Relaxed structures: amorphous Ge29S71

A learned potential made each cell by melting and quenching, and DFT then relaxed it at 0 K.

A cell of the glass, with its volume free (Ge29S71), relaxed in r2SCAN+rVV10:
100
Lattice="14.1402 0 0 0 14.1402 0 0 0 14.1402" pbc="T T T"
S 11.505 11.445 0.041
Ge 11.111 2.729 0.053
S 0.634 9.487 0.087
S 6.9 9.039 0.293
S 4.107 11.551 0.553
S 12.682 4.07 0.866
S 11.366 8.033 0.885
S 7.151 13.42 0.865
S 0.575 13.081 1.038
S 3.911 1.021 1.126
S 3.549 8.087 1.226
Ge 13.041 0.363 1.283
S 9.338 2.287 1.349
Ge 5.065 9.697 1.393
Ge 5.06 13.299 1.649
Ge 11.167 10.076 1.762
Ge 1.774 9.208 2.014
Ge 13.76 2.57 2.135
S 1.681 3.421 2.097
Ge 7.754 9.057 2.365
S 11.584 6.951 2.618
S 9.268 10.647 2.774
S 11.542 13.769 2.781
Ge 3.11 1.942 3.005
S 8.478 7.016 2.971
S 2.359 11.157 2.987
S 12.747 10.351 3.325
S 6.772 5.989 3.426
S 1.044 7.691 3.467
S 5.937 9.756 3.451
Ge 13.035 8.193 3.794
S 5.608 13.253 3.788
S 2.058 0.403 4.209
S 12.974 2.816 4.226
S 4.501 3.171 4.249
Ge 11.977 0.857 4.589
S 1.481 11.264 4.844
S 9.904 5.045 5.02
Ge 3.843 13.551 5.135
S 9.946 1.175 5.424
S 6.406 6.376 5.399
S 12.446 7.69 5.898
S 13.539 13.993 5.874
S 3.094 11.616 6.05
Ge 3.895 2.545 6.348
Ge 10.124 3.219 6.319
Ge 8.226 5.505 6.436
S 4.863 0.567 6.738
S 1.664 2.297 6.782
S 13.306 9.33 6.797
S 10.806 11.712 7.059
S 1.114 8.839 7.163
S 8.181 3.456 7.384
S 12.05 3.282 7.516
Ge 12.534 13.021 7.543
S 4.694 4.237 7.587
S 9.022 7.076 7.838
S 1.314 3.555 8.335
S 5.37 7.484 8.502
S 7.838 10.158 8.462
S 0.016 11.87 8.588
S 11.616 0.161 9.124
Ge 7.445 8.047 9.106
Ge 10.266 12.521 9.084
S 8.266 13.426 9.058
S 4.944 12.241 9.202
S 6.148 1.498 9.435
S 11.316 3.593 9.389
Ge 1.205 8.551 9.39
Ge 5.244 3.507 9.648
S 2.145 6.537 9.6
S 2.466 0.337 9.713
Ge 7.025 11.737 9.8
S 11.975 5.529 9.879
Ge 4.62 0.072 10.203
Ge 2.01 2.463 10.195
Ge 3.91 7.752 10.189
S 7.045 4.693 10.281
S 2.889 9.737 10.288
Ge 13.079 11.017 10.371
S 13.407 8.79 10.456
S 10.847 11.084 10.686
S 3.679 3.587 11.195
S 8.024 7.872 11.252
S 12.716 5.268 11.764
Ge 6.612 6.232 11.839
S 0.507 2.563 11.851
S 0.514 4.648 11.868
S 0.055 12.182 11.919
S 7.283 11.396 11.984
S 8.459 0.701 12.115
S 4.597 7.092 12.182
S 4.769 -0.001 12.418
S 9.984 3.676 12.517
Ge 6.864 13.457 12.8
S 12.031 0.802 13.499
Ge 8.349 2.468 13.483
S 6.355 3.505 13.663
S 7.014 5.424 13.922
Ge 13.745 11.452 13.985

A cell of the glass, with its volume free (Ge29S71), relaxed in r2SCAN+rVV10:
100
Lattice="14.1795 0 0 0 14.1795 0 0 0 14.1795" pbc="T T T"
Ge 4.648 9.039 0.508
Ge 14.167 5.242 0.643
S 3.043 13.901 0.598
Ge 12.876 13.558 0.656
S 13.506 7.366 0.93
Ge 8.612 4.221 0.975
S 10.666 13.675 1.025
S 4.137 3.057 1.275
S 14.162 1.021 1.487
Ge 5.993 1.929 1.495
S 6.499 9.61 1.587
S 3.095 7.985 1.687
Ge 12.933 2.842 1.768
S 10.128 5.585 1.949
S 13.329 11.741 1.893
S 10.146 10.119 2.332
Ge 11.209 12.069 2.5
S 7.521 3.215 2.59
Ge 3.922 13.775 2.577
S 0.111 4.358 2.677
S 5.995 0.25 2.997
S 3.734 11.622 3.294
S 11.366 2.423 3.364
Ge 5.625 10.496 3.467
S 4.776 5.568 3.678
Ge 10.514 4.406 3.765
Ge 3.734 7.555 3.769
S 2.479 0.635 4.009
S 8.157 7.871 4.107
Ge 8.971 9.987 4.224
S 10.846 13.158 4.402
S 7.354 11.521 4.461
S 1.632 7.72 4.558
S 11.647 6.175 4.914
S 4.978 8.959 4.963
S 8.865 4.286 5.265
S 1.809 4.205 5.369
Ge 4.01 4.634 5.538
S 3.12 14.01 5.777
S 5.276 2.866 5.877
S 7.986 7.554 6.128
S 10.235 9.876 6.052
S 13.461 10.985 6.072
Ge 11.371 11.796 6.071
Ge 9.693 6.127 6.219
Ge 1.767 6.268 6.215
Ge 3.907 1.507 7.049
Ge 12.6 5.61 7.066
S 3.816 6.253 7.111
S 11.264 2.617 7.179
S 13.117 3.457 7.334
S 13.892 0.163 7.388
S 0.112 6.915 7.595
Ge 0.222 12.189 7.698
S 10.452 13.02 7.719
S 2.337 11.568 7.856
S 2.294 2.59 8.1
S 10.78 6.254 8.159
S 5.262 0.611 8.624
Ge 12.27 13.716 8.806
S 8.371 1.705 8.898
Ge 10.461 2.37 9.29
S 8.592 10.279 9.269
S 13.27 11.886 9.598
Ge 2.546 11.273 10.056
Ge 2.957 2.342 10.207
S 4.099 0.407 10.315
S 2.765 5.508 10.284
S 8.437 8.499 10.346
S 12.179 8.831 10.334
S 4.76 10.954 10.304
S 11.762 0.966 10.421
S 10.249 4.128 10.633
S 8.158 11.785 10.589
S 4.209 4.125 10.766
S 7.814 1.428 10.87
S 1.961 9.249 10.855
S 13.409 5.472 11.019
S 1.03 2.521 11.329
S 9.946 12.097 11.538
Ge 10.297 8.795 11.561
S 1.971 12.839 11.626
Ge 1.219 4.731 11.697
Ge 8.602 3.28 11.891
Ge 12.815 7.424 11.948
Ge 3.935 9.631 11.913
S 6.951 4.745 12.322
S 13.07 13.023 12.662
S 5.104 7.937 12.759
S 0.581 11.861 12.773
S 10.808 7.089 12.906
S 10.058 10.56 12.922
S 0.094 8.264 13.439
Ge 3.894 1.613 13.588
S 6.257 1.119 13.663
S 9.459 2.635 13.843
S 1.926 5.177 13.754
S 3.628 10.785 13.79
S 7.705 5.831 13.888
S 12.568 3.881 13.988

A cell of the glass, with its volume free (Ge29S71), relaxed in r2SCAN+rVV10:
100
Lattice="14.524 0 0 0 14.524 0 0 0 14.524" pbc="T T T"
Ge 0.982 2.34 0.001
Ge 13.643 5.251 0.155
Ge 2.136 13.64 0.167
S 4.338 9.047 0.294
S 0.44 12.206 0.358
S 11.435 5.24 0.514
S 11.176 1.363 0.603
S 11.428 9.3 0.738
Ge 4.973 4.37 0.829
S 4.004 12.534 0.814
S 7.448 0.757 1.097
S 14.34 7.137 1.09
S 2.467 9.256 1.096
S 14.514 3.675 1.441
S 1.621 0.821 1.495
S 8.273 8.361 1.531
S 3.353 5.682 1.598
Ge 7.955 2.864 1.655
S 7.576 11.946 2.125
Ge 10.226 8.766 2.545
S 6.282 3.987 2.575
Ge 10.804 1.563 2.801
Ge 7.933 14.039 2.872
S 9.433 3.242 3.271
S 5.071 9.94 3.509
S 10.053 14.139 3.589
S 12.827 1.807 3.668
S 10.761 6.919 3.687
S 10.142 10.399 4.098
Ge 6.935 11.051 4.057
S 0.418 5.382 4.283
S 6.399 14.341 4.481
S 2.342 8.215 4.691
S 12.069 7.826 5.043
S 8.455 9.654 4.992
Ge 4.211 9.231 5.423
Ge 13.247 6.026 5.611
S 6.947 12.7 5.588
Ge 12.707 2.597 5.747
Ge 1.624 6.421 5.853
S 11.634 4.529 5.967
S 0.327 2.612 6.351
S 5.657 7.953 6.522
S 0.16 10.147 6.452
S 0.506 13.652 6.557
S 6.713 4.328 6.698
S 3.28 5.226 6.718
S 3.74 11.013 6.674
S 8.473 3.276 7.031
S 11.93 1.126 7.232
S 14.485 6.689 7.339
Ge 14.132 0.873 7.572
Ge 2.032 10.059 7.707
Ge 14.322 11.916 7.763
Ge 4.186 6.946 7.855
S 6.89 0.116 8.311
S 12.229 12.319 8.398
S 8.902 0.328 8.665
S 9.142 4.19 8.717
Ge 5.942 4.142 8.821
S 2.579 8.18 8.816
S 4.283 2.634 9.122
S 1.3 11.396 9.329
S 5.292 6.151 9.597
S 8.49 11.386 9.592
S 0.284 1.135 9.692
S 14.157 3.087 9.879
S 7.717 3.524 10.069
S 4.637 12.865 10.101
Ge 6.001 0.105 10.375
Ge 9.03 13.418 10.373
Ge 12.219 11.967 10.618
S 4.855 1.961 10.971
S 8.572 8.036 11.102
S 11.584 9.9 11.1
Ge 9.346 10.132 11.206
S 14.093 12.75 11.528
S 10.927 13.569 11.489
S 7.583 14.225 11.878
S 11.069 3.066 11.992
Ge 13.305 3.1 11.96
Ge 3.837 12.651 12.147
S 2.726 10.725 12.248
S 14.235 5.045 12.546
S 2.385 14.286 12.58
S 9.756 7.363 12.652
S 2.397 6.985 12.809
S 14.158 9.316 12.871
Ge 0.638 11.283 12.855
S 14.047 1.371 13.127
S 8.668 10.785 13.239
S 2.725 3.204 13.352
S 5.774 5.723 13.723
S 5.334 12.892 13.808
Ge 1.109 8.201 14.129
Ge 10.665 3.323 14.182
S 8.471 3.755 14.2
Ge 9.465 8.96 14.244
S 4.307 2.442 14.403
Ge 4.01 6.896 14.358

A cell of the glass, with its volume free (Ge29S71), relaxed in r2SCAN+rVV10:
100
Lattice="14.4235 0 0 0 14.4235 0 0 0 14.4235" pbc="T T T"
S 1.662 7.626 0.092
Ge 9.539 0.164 0.249
S 14.202 4.419 0.241
Ge 8.842 6.626 0.456
Ge 5.05 10.524 0.725
Ge 12.13 10.462 0.789
Ge 0.17 9.082 0.87
S 12.55 8.325 1.381
S 8.365 8.516 1.507
S 10.107 5.326 1.749
Ge 9.469 3.192 1.785
S 4.564 8.716 1.967
S 5.549 12.266 2.052
S 8.966 13.569 2.158
Ge 0.577 4.761 2.295
S 11.383 2.318 2.533
S 12.179 11.737 2.627
S 1.184 9.895 2.67
S 2.287 6.114 2.832
S 7.687 2.552 3.009
S 3.799 12.186 3.116
S 1.428 2.929 3.278
S 13.183 5.534 3.37
S 6.966 6.012 3.492
Ge 8.199 7.875 3.629
Ge 13.946 10.948 3.734
Ge 8.468 0.611 3.766
Ge 5.069 9.237 4.079
S 10.332 7.772 4.278
Ge 2.441 4.574 4.45
S 7.212 9.607 4.594
S 0.774 12.636 4.588
Ge 11.037 2.622 4.73
S 6.718 14.05 4.722
S 4.171 11.137 4.853
S 9.466 4.179 5.074
S 4.477 4.034 5.213
Ge 5.671 5.945 5.299
S 10.038 0.727 5.375
Ge 13.537 4.87 5.447
S 4.225 7.636 5.416
S 13.224 9.708 5.44
S 12.963 2.716 5.802
Ge 10.236 6.116 5.771
S 1.192 5.051 6.261
S 0.172 12.793 6.546
S 12.247 6.166 6.751
Ge 6.885 0.103 6.915
S 8.464 6.964 6.992
Ge 0.068 10.618 7.025
S 6.963 5.602 7.149
S 7.064 2.356 7.239
S 4.837 13.673 7.346
S 1.975 9.5 7.445
S 8.616 13.539 7.978
S 10.211 2.894 8.324
S 7.97 10.396 8.762
S 8.202 2.566 8.898
S 0.208 6.762 8.911
S 10.004 10.032 8.858
S 13.55 10.334 9.03
Ge 0.798 8.878 9.241
S 3.925 6.486 9.359
S 7.773 12.327 9.399
Ge 4.432 14.019 9.49
S 10.951 6.66 9.723
Ge 10.808 4.407 9.871
S 3.011 1.236 10.088
S 12.973 4.008 10.295
S 3.545 12.089 10.266
Ge 13.061 6.234 10.416
S 7.51 6.824 10.384
S 6.175 0.345 10.667
S 10.6 10.009 10.8
Ge 5.494 6.066 10.902
S 11.475 11.888 11.093
S 6.009 3.889 11.213
Ge 2.826 7.067 11.222
S 1.82 9.053 11.202
S 9.519 3.893 11.592
Ge 4.447 1.216 11.807
S 1.66 5.235 11.808
S 6.1 10.992 11.981
Ge 8.546 5.828 12.098
S 13.121 7.177 12.433
Ge 4.259 12.197 12.387
S 4.559 7.118 12.629
S 4.863 3.176 12.772
S 9.872 7.33 13.044
Ge 10.486 12.48 12.99
S 8.505 13.504 13.004
Ge 0.422 6.15 13.39
S 4.025 14.176 13.439
S 6.825 10.307 13.783
S 7.254 5.411 13.897
S 13.951 10.744 13.933
S 3.223 10.911 13.915
S 11.656 14.017 14.1
S 9.076 2.274 14.235
S 10.161 10.661 14.262

A cell of the glass, with its volume free (Ge29S71), relaxed in r2SCAN+rVV10:
100
Lattice="14.19 0 0 0 14.19 0 0 0 14.19" pbc="T T T"
Ge 12.415 12.299 0.03
S 3.312 13.57 0.742
S 8.607 1.997 0.887
S 2.948 9.449 0.932
S 0.483 1.578 1.034
S 11.625 3.369 0.969
Ge 12.478 1.324 1.321
S 3.27 5.816 1.304
Ge 1.156 13.648 1.283
Ge 1.092 8.356 1.495
S 6.573 9.54 1.581
S 9.846 3.206 1.975
S 1.377 6.162 1.972
S 11.861 11.416 1.99
S 6.675 13.293 2.057
Ge 4.531 13.638 2.618
S 6.543 6.265 2.749
Ge 6.334 11.269 2.973
Ge 4.348 6.431 3.157
S 11.818 0.673 3.356
S 0.341 9.306 3.357
Ge 12.769 12.848 3.427
S 0.822 12.94 3.357
S 4.144 1.447 3.49
S 4.268 11.725 3.749
S 9.43 7.469 3.904
S 3.986 8.545 3.878
S 7.475 2.972 4.307
Ge 6.454 4.937 4.546
S 7.885 10.985 4.576
S 4.213 4.833 4.723
Ge 1.974 8.83 4.829
Ge 5.792 1.693 5.003
Ge 8.229 8.866 5.194
S 12.17 11.763 5.261
S 12.8 7.227 5.354
S 13.386 3.638 5.569
Ge 10.615 7.28 5.784
S 6.57 13.953 5.803
S 1.66 6.946 6.045
S 6.452 7.76 6.099
S 1.458 10.67 6.062
S 7.294 5.931 6.39
S 14.053 0.315 6.602
Ge 12.73 5.449 6.688
S 9.76 9.053 6.834
S 3.086 13.721 6.805
S 4.959 2.48 6.924
S 4.974 10.329 6.861
Ge 12.223 13.289 6.874
S 10.519 5.389 6.992
S 10.3 0.246 7.06
S 3.401 6.712 7.097
Ge 3.148 11.547 7.222
Ge 5.093 0.297 7.416
Ge 13.831 2.397 7.36
S 9.153 12.776 7.469
S 1.723 2.986 7.851
S 13.947 5.959 8.492
S 12.447 12.013 8.687
S 3.158 7.566 8.944
Ge 4.366 9.479 8.851
S 12.309 2.668 8.985
Ge 10.306 12.156 9.277
S 3.046 11.209 9.437
S 5.811 14.032 9.459
S 6.337 9.372 9.836
S 8.642 6.035 9.861
Ge 2.031 2.657 10.023
Ge 13.225 4.472 9.975
S 9.492 10.317 10.241
S 4.184 3.219 10.276
S 6.744 5.773 10.576
S 2.218 0.518 10.691
Ge 4.395 1.044 10.744
S 10.037 13.58 10.971
S 9.981 2.704 11.159
S 0.703 3.87 11.341
Ge 9.888 4.915 11.394
S 11.981 5.666 11.416
Ge 6.231 7.796 11.402
S 7.992 2.328 11.489
S 1.581 9.444 11.694
Ge 9.702 11.647 12.032
S 4.345 7.282 12.461
S 0.649 7.835 12.58
S 5.505 0.733 12.678
S 4.883 10.972 12.706
S 7.816 8.49 12.831
S 11.605 10.786 12.814
Ge 3.439 9.27 12.972
S 8.997 5.264 13.42
Ge 7.816 3.377 13.479
S 8.091 12.096 13.512
S 5.647 3.93 13.627
Ge 6.791 10.284 13.667
S 11.538 0.12 13.868
S 0.426 12.276 13.872
S 4.787 2.093 14.03
S 13.68 8.536 14.137

A cell of the glass, with its volume free (Ge29S71), relaxed in r2SCAN+rVV10:
100
Lattice="14.1665 0 0 0 14.1665 0 0 0 14.1665" pbc="T T T"
S 3.111 1.977 0.028
S 5.144 2.298 0.123
S 3.807 12.175 0.126
Ge 13.542 3.045 0.189
S 11.385 3.279 0.624
S 8.784 10.421 0.633
S 7.012 13.743 0.716
S 5.382 8.804 0.806
S 13.229 11.864 0.93
Ge 10.873 1.227 1.388
Ge 13.844 13.917 1.53
S 3.73 5.191 1.608
Ge 4.279 10.588 1.615
Ge 2.632 3.224 1.837
Ge 7.08 9.741 1.904
S 0.449 3.667 2.062
S 11.965 8.995 2.097
S 8.893 1.762 2.276
Ge 9.925 9.816 2.464
S 1.675 13.778 2.456
S 8.065 14.066 2.464
S 2.377 9.964 2.604
S 12.371 0.635 2.943
Ge 12.564 11.029 2.873
S 5.906 11.368 2.923
S 8.306 8.533 3.345
S 11.651 6.07 3.414
S 3.316 2.08 3.64
S 6.748 3.798 3.559
Ge 1.749 11.859 3.622
S 10.567 11.594 3.676
S 10.928 4.315 4.272
S 13.966 11.286 4.582
Ge 4.859 3.304 4.671
S 3.183 12.837 5.031
S 12.292 7.083 5.059
Ge 7.629 3.008 5.486
S 9.379 1.618 5.6
S 0.046 4.238 5.617
S 4.513 9.768 5.741
S 3.75 4.912 5.829
S 10.482 7.43 5.996
S 8.248 10.74 5.989
S 5.799 2.005 6.242
Ge 10.13 5.216 6.196
S 0.694 0.827 6.351
S 8.036 4.809 6.731
Ge 6.412 9.8 6.902
Ge 4.033 11.713 6.869
Ge 1.157 2.912 6.998
S 3.231 3.725 7.393
S 7.04 7.788 7.523
S 1.246 11.634 7.513
S 10.644 13.239 7.532
Ge 13.346 4.851 7.59
Ge 9.149 0.762 7.679
Ge 8.828 11.958 7.786
S 11.219 4.327 7.912
Ge 1.761 13.815 7.899
S 3.95 13.799 7.947
S 13.827 7.009 8.046
S 7.358 13.652 8.021
S 12.231 10.241 8.189
S 5.62 11.161 8.451
S 5.753 5.13 8.935
S 0.182 3.403 8.963
S 3.491 8.051 9.082
Ge 5.611 7.332 9.178
Ge 13.858 11.408 9.185
S 9.346 2.21 9.372
S 8.835 10.631 9.618
S 10.582 7.376 9.727
S 13.327 13.523 9.729
Ge 10.806 9.604 9.834
S 0.13 6.946 10.022
S 1.096 14.157 10.013
S 5.717 2.109 10.48
Ge 7.838 1.513 10.895
S 0.404 10.158 10.885
S 3.913 11.319 10.873
Ge 5.703 4.305 10.962
Ge 4.097 9.102 10.962
Ge 12.282 6.913 11.093
S 6.159 8.264 11.127
S 7.924 13.505 11.413
S 12.012 4.777 11.829
S 7.508 5.179 11.996
S 11.295 10.094 11.966
S 3.909 4.931 12.104
S 0.594 11.528 12.397
S 13.93 4.25 12.456
Ge 2.749 11.003 12.735
S 12.184 8.403 12.786
S 2.862 8.757 12.807
S 8.494 2.328 12.865
Ge 8.566 0.153 13.39
S 14.081 0.931 13.791
Ge 4.954 4.514 14.038
S 6.96 5.504 13.976
S 10.603 13.734 14.076
